Relaxed crystal structures

MnB2O4 (I-4), relaxed in HSE06:
{"group": "I-4", "cell": {"a": 4.351, "c": 6.421}, "sites": [["Mn", "2b", 0, 0, 0.5], ["B", "2a", 0, 0, 0], ["B", "2c", 0, 0.5, 0.25], ["O", "8g", 0.1357, 0.2486, 0.1271]]}

Be3MnO4 (P-43m), relaxed in r2SCAN+U:
{"group": "P-43m", "cell": {"a": 4.062}, "sites": [["Mn", "1a", 0, 0, 0], ["Be", "3c", 0, 0.5, 0.5], ["O", "4e", 0.2771, 0.2771, 0.2771]]}
